Relaxed surfaces of LaRuSn2 (Cmcm)

Miller indices refer to the conventional cell with roughly a = 4.4 Å, b = 11.1 Å, c = 7.7 Å. A slab's termination, or an adsorbate's site, needn't be the most stable one. Unless it was free, the lattice is the bulk crystal's, which may come from another functional.

A (010) slab (6 La, 6 Ru and 12 Sn atoms), relaxed in r2SCAN:
24
Lattice="4.397 0 0 0 7.6365 0 0 0 30.9849" pbc="T T F"
La 0 5.727 8.156
Sn 2.198 0.425 8.724
Sn 2.198 3.394 8.724
Ru 0 1.909 9.501
Ru 2.198 5.727 10.406
Sn 0 4.17 11.041
Sn 0 7.285 11.041
La 2.198 1.909 11.919
La 2.198 5.727 13.404
Sn 0 0.38 14.382
Sn 0 3.439 14.382
Ru 2.198 1.909 15.064
Ru 0 5.727 15.921
Sn 2.198 4.198 16.603
Sn 2.198 7.257 16.603
La 0 1.909 17.581
La 0 5.727 19.066
Sn 2.198 0.352 19.944
Sn 2.198 3.467 19.944
Ru 0 1.909 20.579
Ru 2.198 5.727 21.484
Sn 0 4.243 22.261
Sn 0 7.212 22.261
La 2.198 1.909 22.829

A (021) slab (6 La, 6 Ru and 12 Sn atoms), relaxed in r2SCAN:
24
Lattice="4.397 0 0 2.1985 9.4811 0 0 0 28.1735" pbc="T T F"
La 4.397 2.18 8.126
Sn 4.397 9.097 8.402
Sn 2.199 4.803 8.72
Ru 2.199 7.614 9.149
Sn 4.397 6.365 10.123
Ru 4.397 3.605 10.342
Sn 2.199 1.983 10.716
La 2.199 8.978 11.272
La 2.198 5.025 12.289
Sn 4.397 2.576 12.983
Ru 2.198 0.984 13.373
Sn 4.397 7.652 13.417
Sn 4.397 0.03 14.757
Ru 2.199 6.697 14.801
Sn 4.397 5.105 15.19
La 2.199 2.656 15.884
La 4.397 8.184 16.902
Sn 2.198 5.698 17.457
Ru 4.397 4.076 17.831
Sn 4.397 1.316 18.05
Ru 2.198 0.068 19.024
Sn 2.198 2.878 19.453
Sn 2.198 8.065 19.771
La 4.397 5.501 20.048

A (112) slab (8 La, 8 Ru and 16 Sn atoms), relaxed in r2SCAN:
32
Lattice="6.034 0 0 -2.83 11.1975 0 0 0 25.4204" pbc="T T F"
Sn 3.318 1.522 7.67
La -0.435 4.077 8.264
Sn -0.86 7.529 8.336
La 2.138 9.484 8.393
Ru -0.127 10.177 8.371
Sn 2.559 5.987 8.56
Sn 0.82 0.901 9.22
Ru 2.017 3.429 9.158
Ru 3.746 7.149 10.766
Sn -0.795 9.431 10.829
La 3.743 1.098 11.053
Sn 3.672 4.451 11.134
La 0.727 6.336 11.346
Sn 0.721 2.993 11.474
Ru 0.62 0.287 11.96
Sn 2.336 9.161 11.972
Sn 3.699 6.462 13.449
Ru 2.21 4.14 13.46
Sn 2.109 1.433 13.946
La -0.727 9.288 14.075
Sn 2.362 11.173 14.286
La 5.121 3.328 14.367
Sn 0.795 6.192 14.591
Ru 2.288 8.474 14.654
Sn 2.01 3.525 16.201
Ru 0.813 0.997 16.262
Sn 3.475 9.637 16.86
Ru 0.127 5.447 17.05
La 3.896 6.14 17.027
Sn 0.86 8.095 17.085
La 3.265 0.35 17.157
Sn -0.489 2.904 17.75

A (170) slab (14 La, 14 Ru and 28 Sn atoms), relaxed in r2SCAN:
56
Lattice="7.6365 0 0 0 16.3833 0 0 0 26.2838" pbc="T T F"
Sn 4.146 1.415 8.212
Sn 7.308 1.415 8.212
La 1.909 3.743 8.274
Ru 5.727 15.635 8.527
Sn 4.231 5.675 9.425
Sn 7.224 5.675 9.425
Sn 0.478 14.893 9.359
Sn 3.34 14.893 9.359
Ru 5.727 3.354 9.577
La 1.909 7.987 9.551
La 5.727 12.688 9.574
Ru 1.909 0.792 9.798
Ru 5.727 7.526 10.818
Sn 4.217 9.835 10.795
Sn 7.237 9.835 10.795
La 1.909 12.177 10.914
La 5.727 0.253 11.009
Sn 0.35 2.7 10.965
Sn 3.469 2.7 10.965
Ru 1.909 4.93 11.05
Sn 0.355 6.883 12.244
Sn 3.463 6.883 12.244
Ru 1.909 9.137 12.314
Ru 5.727 11.711 12.264
La 5.727 4.48 12.413
La 1.909 16.306 12.487
Sn 4.158 13.921 12.589
Sn 7.296 13.921 12.589
Sn 0.34 10.998 13.695
Sn 3.478 10.998 13.695
La 5.727 8.614 13.797
La 1.909 4.056 13.871
Sn 4.173 1.653 14.04
Sn 7.281 1.653 14.04
Ru 1.909 13.209 14.019
Ru 5.727 15.783 13.97
Ru 5.727 3.606 15.234
Sn 4.168 5.836 15.318
Sn 7.287 5.836 15.318
La 1.909 8.284 15.275
La 5.727 12.742 15.369
Ru 1.909 1.01 15.466
Sn 0.399 15.085 15.489
Sn 3.419 15.085 15.489
Ru 5.727 7.744 16.486
La 5.727 0.549 16.733
Ru 1.909 5.182 16.707
La 1.909 12.231 16.71
Sn 0.413 2.861 16.859
Sn 3.405 2.861 16.859
Sn 4.296 10.027 16.924
Sn 7.159 10.027 16.924
Ru 1.909 9.285 17.756
La 5.727 4.793 18.01
Sn 0.328 7.121 18.072
Sn 3.49 7.121 18.072
